Relaxed surfaces of CdAu7 (I4/mmm)

Miller indices refer to the conventional cell with roughly a = 4.2 Å, c = 16.7 Å. A slab's termination, or an adsorbate's site, needn't be the most stable one. Unless it was free, the lattice is the bulk crystal's, which may come from another functional.

A (114) slab (28 Au and 4 Cd atoms), relaxed in r2SCAN:
32
Lattice="5.8758 0 0 2.9379 10.1121 0 0 0 21.5762" pbc="T T F"
Cd 5.883 4.963 7.035
Au 1.485 2.435 7.169
Au 4.406 2.428 7.17
Au 2.946 4.968 7.179
Au 4.416 7.5 7.216
Au 7.352 7.499 7.216
Au 2.945 10.027 7.226
Au 5.882 10.005 7.199
Au 1.458 0.754 9.61
Au 4.422 0.752 9.611
Cd 2.943 3.281 9.559
Au 5.881 3.289 9.609
Au 4.427 5.795 9.598
Au 7.336 5.796 9.599
Au 2.941 8.3 9.615
Au 5.879 8.346 9.618
Au 2.933 1.571 11.968
Cd 5.871 1.58 12.017
Au 1.48 4.107 11.966
Au 4.392 4.108 11.966
Au 5.873 6.627 11.959
Au 2.935 6.673 11.962
Au 4.415 9.176 11.977
Au 7.324 9.177 11.978
Au 2.93 4.946 14.35
Au 1.453 2.426 14.407
Au 4.408 2.432 14.407
Au 5.869 4.967 14.377
Au 4.399 7.473 14.36
Au 7.335 7.472 14.36
Au 2.929 10.004 14.397
Cd 5.868 10.01 14.542

A (114) slab with H added as an adsorbate (56 Au, 8 Cd and 1 H atoms), relaxed in r2SCAN with the first 32 atoms held:
65
Lattice="2.9379 10.1121 0 -11.7515 0 0 0 0 21.5762" pbc="T T F"
Cd -5.868 4.963 5.785
Cd 0.008 4.963 5.785
Au -10.267 2.435 5.919
Au -7.346 2.428 5.92
Au -4.391 2.435 5.919
Au -1.47 2.428 5.92
Au -8.805 4.968 5.929
Au -2.929 4.968 5.929
Au -5.869 10.005 5.949
Au 0.007 10.005 5.949
Au -7.335 7.5 5.966
Au -4.399 7.499 5.966
Au -1.459 7.5 5.966
Au 1.476 7.499 5.966
Au -8.806 10.027 5.976
Au -2.93 10.027 5.976
Cd -8.809 3.281 8.309
Cd -2.933 3.281 8.309
Au -7.324 5.795 8.348
Au -4.415 5.796 8.349
Au -1.449 5.795 8.348
Au 1.46 5.796 8.349
Au -10.294 0.754 8.36
Au -7.33 0.752 8.361
Au -4.418 0.754 8.36
Au -1.454 0.752 8.361
Au -5.871 3.289 8.359
Au 0.005 3.289 8.359
Au -8.81 8.3 8.365
Au -5.873 8.346 8.368
Au -2.935 8.3 8.365
Au 0.003 8.346 8.368
Au -8.821 1.589 10.723
Au -2.917 1.586 10.724
Au -10.269 4.109 10.728
Au -7.347 4.121 10.703
Au -4.386 4.119 10.704
Au -1.465 4.107 10.725
Au -8.803 6.689 10.702
Au -5.867 6.653 10.704
Au -2.929 6.686 10.703
Au 0.014 6.654 10.696
Au -7.332 9.212 10.743
Au -4.418 9.199 10.719
Au -1.447 9.197 10.718
Au 1.474 9.213 10.743
Cd -5.868 1.592 10.762
Cd 0.008 1.596 10.767
Au -8.797 4.973 13.08
Au -5.873 4.993 13.105
Au -2.94 4.968 13.081
Au 0.007 5.018 13.096
Au -7.335 7.491 13.107
Au -4.395 7.484 13.099
Au -1.474 7.496 13.101
Au 1.473 7.496 13.103
Au -2.932 10.022 13.15
Au -7.314 2.447 13.152
Au -10.199 2.463 13.209
Au -4.423 2.452 13.15
Au -1.538 2.465 13.217
Au -8.801 9.957 13.218
Cd -5.839 10.009 13.293
Cd -0.026 10.015 13.293
H -0.004 1.624 13.905

A (114) slab with H added as an adsorbate (56 Au, 8 Cd and 1 H atoms), relaxed in r2SCAN with the first 32 atoms held:
65
Lattice="2.9379 10.1121 0 -11.7515 0 0 0 0 21.5762" pbc="T T F"
Cd -5.868 4.963 5.785
Cd 0.008 4.963 5.785
Au -10.267 2.435 5.919
Au -7.346 2.428 5.92
Au -4.391 2.435 5.919
Au -1.47 2.428 5.92
Au -8.805 4.968 5.929
Au -2.929 4.968 5.929
Au -5.869 10.005 5.949
Au 0.007 10.005 5.949
Au -7.335 7.5 5.966
Au -4.399 7.499 5.966
Au -1.459 7.5 5.966
Au 1.476 7.499 5.966
Au -8.806 10.027 5.976
Au -2.93 10.027 5.976
Cd -8.809 3.281 8.309
Cd -2.933 3.281 8.309
Au -7.324 5.795 8.348
Au -4.415 5.796 8.349
Au -1.449 5.795 8.348
Au 1.46 5.796 8.349
Au -10.294 0.754 8.36
Au -7.33 0.752 8.361
Au -4.418 0.754 8.36
Au -1.454 0.752 8.361
Au -5.871 3.289 8.359
Au 0.005 3.289 8.359
Au -8.81 8.3 8.365
Au -5.873 8.346 8.368
Au -2.935 8.3 8.365
Au 0.003 8.346 8.368
Au -8.82 1.583 10.723
Au -2.933 1.582 10.709
Au -10.271 4.098 10.737
Au -7.355 4.119 10.705
Au -4.391 4.121 10.708
Au -1.475 4.133 10.707
Au -5.871 6.648 10.7
Au -8.813 6.689 10.7
Au -2.934 6.691 10.704
Au 0.015 6.661 10.696
Au -7.335 9.207 10.739
Au -4.421 9.194 10.716
Au -1.451 9.194 10.721
Cd -5.868 1.591 10.758
Cd 0.003 1.598 10.776
Au 1.483 9.217 10.758
Au -7.328 2.436 13.141
Au -1.552 2.501 13.113
Au -8.814 4.97 13.081
Au -5.887 4.983 13.111
Au -2.962 4.998 13.092
Au -0.014 5.03 13.107
Au -7.339 7.475 13.093
Au -4.407 7.493 13.102
Au -1.48 7.505 13.106
Au 1.466 7.507 13.106
Au -2.932 10.025 13.149
Au -10.288 2.52 13.217
Au -4.437 2.459 13.158
Au 2.891 9.981 13.227
Cd -5.837 10.003 13.251
Cd -0.03 10.035 13.305
H -10.955 1.147 14.143

A (114) slab with H added as an adsorbate (56 Au, 8 Cd and 1 H atoms), relaxed in r2SCAN with the first 32 atoms held:
65
Lattice="2.9379 10.1121 0 -11.7515 0 0 0 0 21.5762" pbc="T T F"
Cd -5.868 4.963 5.785
Cd 0.008 4.963 5.785
Au -10.267 2.435 5.919
Au -7.346 2.428 5.92
Au -4.391 2.435 5.919
Au -1.47 2.428 5.92
Au -8.805 4.968 5.929
Au -2.929 4.968 5.929
Au -5.869 10.005 5.949
Au 0.007 10.005 5.949
Au -7.335 7.5 5.966
Au -4.399 7.499 5.966
Au -1.459 7.5 5.966
Au 1.476 7.499 5.966
Au -8.806 10.027 5.976
Au -2.93 10.027 5.976
Cd -8.809 3.281 8.309
Cd -2.933 3.281 8.309
Au -7.324 5.795 8.348
Au -4.415 5.796 8.349
Au -1.449 5.795 8.348
Au 1.46 5.796 8.349
Au -10.294 0.754 8.36
Au -7.33 0.752 8.361
Au -4.418 0.754 8.36
Au -1.454 0.752 8.361
Au -5.871 3.289 8.359
Au 0.005 3.289 8.359
Au -8.81 8.3 8.365
Au -5.873 8.346 8.368
Au -2.935 8.3 8.365
Au 0.003 8.346 8.368
Au -8.828 1.586 10.728
Au -2.916 1.591 10.728
Au -10.261 4.119 10.714
Au -7.346 4.116 10.704
Au -4.393 4.114 10.707
Au -1.476 4.121 10.713
Au -5.866 6.644 10.707
Au 0.007 6.628 10.718
Au -8.806 6.692 10.709
Au -2.932 6.692 10.708
Au -7.325 9.191 10.723
Au -4.418 9.197 10.721
Au -1.449 9.198 10.718
Au 1.455 9.194 10.718
Cd -5.873 1.583 10.763
Cd 0.006 1.6 10.777
Au -8.774 4.983 13.069
Au -5.872 4.984 13.119
Au -2.969 4.989 13.069
Au -7.331 7.495 13.116
Au -4.412 7.5 13.113
Au -1.467 7.504 13.107
Au 1.465 7.491 13.105
Au -8.816 9.993 13.127
Au -10.182 2.425 13.197
Au -7.309 2.43 13.159
Au -4.44 2.433 13.159
Au -1.567 2.422 13.2
Au -0.005 5.043 13.181
Au -2.936 10.004 13.163
Cd -5.865 10.015 13.311
Cd -0.012 10.015 13.317
H 0.007 3.261 13.825

A (114) slab with H added as an adsorbate (56 Au, 8 Cd and 1 H atoms), relaxed in r2SCAN with the first 32 atoms held:
65
Lattice="2.9379 10.1121 0 -11.7515 0 0 0 0 21.5762" pbc="T T F"
Cd -5.868 4.963 5.785
Cd 0.008 4.963 5.785
Au -10.267 2.435 5.919
Au -7.346 2.428 5.92
Au -4.391 2.435 5.919
Au -1.47 2.428 5.92
Au -8.805 4.968 5.929
Au -2.929 4.968 5.929
Au -5.869 10.005 5.949
Au 0.007 10.005 5.949
Au -7.335 7.5 5.966
Au -4.399 7.499 5.966
Au -1.459 7.5 5.966
Au 1.476 7.499 5.966
Au -8.806 10.027 5.976
Au -2.93 10.027 5.976
Cd -8.809 3.281 8.309
Cd -2.933 3.281 8.309
Au -7.324 5.795 8.348
Au -4.415 5.796 8.349
Au -1.449 5.795 8.348
Au 1.46 5.796 8.349
Au -10.294 0.754 8.36
Au -7.33 0.752 8.361
Au -4.418 0.754 8.36
Au -1.454 0.752 8.361
Au -5.871 3.289 8.359
Au 0.005 3.289 8.359
Au -8.81 8.3 8.365
Au -5.873 8.346 8.368
Au -2.935 8.3 8.365
Au 0.003 8.346 8.368
Au -8.808 1.576 10.718
Au -2.925 1.573 10.716
Au -10.258 4.129 10.7
Au -7.343 4.115 10.707
Au -4.38 4.116 10.706
Au -1.469 4.13 10.697
Au -5.861 6.646 10.698
Au -8.798 6.685 10.708
Au -2.926 6.687 10.708
Au 0.015 6.655 10.701
Au -4.418 9.185 10.718
Au -1.439 9.184 10.719
Cd -5.864 1.583 10.762
Cd 0.009 1.588 10.771
Au -7.348 9.205 10.776
Au 1.496 9.206 10.779
Au -10.253 2.468 13.109
Au -1.489 2.466 13.114
Au -8.782 4.941 13.094
Au -5.844 4.936 13.118
Au -0.011 4.949 13.115
Au -2.939 4.971 13.095
Au -7.296 7.405 13.106
Au 1.453 7.398 13.11
Au -4.392 7.474 13.11
Au -1.464 7.482 13.114
Au -2.927 10.005 13.148
Au -7.315 2.417 13.155
Au -4.402 2.424 13.157
Au -8.799 9.924 13.21
Cd -5.85 10.001 13.282
Cd -0.003 10.002 13.281
H 0.012 0.074 14.784

A (114) slab with O added as an adsorbate (56 Au, 8 Cd and 1 O atoms), relaxed in r2SCAN with the first 32 atoms held:
65
Lattice="2.9379 10.1121 0 -11.7515 0 0 0 0 21.5762" pbc="T T F"
Cd -5.868 4.963 5.785
Cd 0.008 4.963 5.785
Au -10.267 2.435 5.919
Au -7.346 2.428 5.92
Au -4.391 2.435 5.919
Au -1.47 2.428 5.92
Au -8.805 4.968 5.929
Au -2.929 4.968 5.929
Au -5.869 10.005 5.949
Au 0.007 10.005 5.949
Au -7.335 7.5 5.966
Au -4.399 7.499 5.966
Au -1.459 7.5 5.966
Au 1.476 7.499 5.966
Au -8.806 10.027 5.976
Au -2.93 10.027 5.976
Cd -8.809 3.281 8.309
Cd -2.933 3.281 8.309
Au -7.324 5.795 8.348
Au -4.415 5.796 8.349
Au -1.449 5.795 8.348
Au 1.46 5.796 8.349
Au -10.294 0.754 8.36
Au -7.33 0.752 8.361
Au -4.418 0.754 8.36
Au -1.454 0.752 8.361
Au -5.871 3.289 8.359
Au 0.005 3.289 8.359
Au -8.81 8.3 8.365
Au -5.873 8.346 8.368
Au -2.935 8.3 8.365
Au 0.003 8.346 8.368
Au -8.802 1.587 10.693
Cd -5.873 1.585 10.747
Au -10.256 4.137 10.694
Au -7.33 4.128 10.704
Au -4.362 4.119 10.691
Au -1.459 4.121 10.728
Au -5.839 6.645 10.69
Au -8.783 6.693 10.688
Au -2.918 6.707 10.692
Au 0.009 6.679 10.684
Au -4.407 9.188 10.716
Au -1.42 9.216 10.744
Au -2.913 1.578 10.775
Cd -0.004 1.585 10.819
Au -7.338 9.208 10.752
Au 1.468 9.222 10.765
Au 1.513 7.44 13.046
Au -10.179 2.513 13.084
Au -4.474 2.486 13.085
Au -8.739 4.985 13.094
Au -5.851 5.001 13.135
Au -2.97 5.032 13.083
Au 0.057 5.06 13.099
Au -7.261 7.45 13.096
Au -4.375 7.503 13.123
Au -1.475 7.483 13.115
Au -7.325 2.453 13.171
Au -1.406 2.712 13.19
Au -8.611 9.876 13.216
Au -2.968 10.033 13.165
Cd -5.816 10.025 13.295
Cd -0.183 9.928 13.444
O -1.395 0.817 14.145

A (114) slab with O added as an adsorbate (56 Au, 8 Cd and 1 O atoms), relaxed in r2SCAN with the first 32 atoms held:
65
Lattice="2.9379 10.1121 0 -11.7515 0 0 0 0 21.5762" pbc="T T F"
Cd -5.868 4.963 5.785
Cd 0.008 4.963 5.785
Au -10.267 2.435 5.919
Au -7.346 2.428 5.92
Au -4.391 2.435 5.919
Au -1.47 2.428 5.92
Au -8.805 4.968 5.929
Au -2.929 4.968 5.929
Au -5.869 10.005 5.949
Au 0.007 10.005 5.949
Au -7.335 7.5 5.966
Au -4.399 7.499 5.966
Au -1.459 7.5 5.966
Au 1.476 7.499 5.966
Au -8.806 10.027 5.976
Au -2.93 10.027 5.976
Cd -8.809 3.281 8.309
Cd -2.933 3.281 8.309
Au -7.324 5.795 8.348
Au -4.415 5.796 8.349
Au -1.449 5.795 8.348
Au 1.46 5.796 8.349
Au -10.294 0.754 8.36
Au -7.33 0.752 8.361
Au -4.418 0.754 8.36
Au -1.454 0.752 8.361
Au -5.871 3.289 8.359
Au 0.005 3.289 8.359
Au -8.81 8.3 8.365
Au -5.873 8.346 8.368
Au -2.935 8.3 8.365
Au 0.003 8.346 8.368
Au -8.807 1.575 10.697
Au -2.934 1.603 10.732
Au -10.25 4.123 10.684
Au -7.355 4.115 10.686
Au -4.394 4.08 10.728
Au -1.486 4.095 10.738
Au -5.866 6.642 10.697
Au -8.8 6.704 10.695
Au -2.938 6.686 10.687
Au 0.006 6.651 10.688
Au -7.324 9.197 10.705
Au -4.417 9.193 10.705
Cd -5.842 1.599 10.823
Cd -0.021 1.603 10.808
Au -1.442 9.232 10.769
Au 1.442 9.237 10.766
Au -2.973 4.989 13.036
Au -10.209 2.466 13.133
Au -8.798 4.99 13.075
Au -5.93 5.013 13.112
Au 0.048 4.999 13.082
Au -1.523 7.415 13.096
Au 1.522 7.437 13.094
Au -7.317 7.495 13.122
Au -4.445 7.48 13.119
Au -8.738 9.963 13.133
Au -3.019 9.964 13.13
Au -7.408 2.464 13.152
Au -1.189 2.517 13.347
Cd -5.873 10.032 13.344
Au -4.675 2.564 13.378
Cd -0.013 9.716 13.437
O -2.94 1.601 14.09
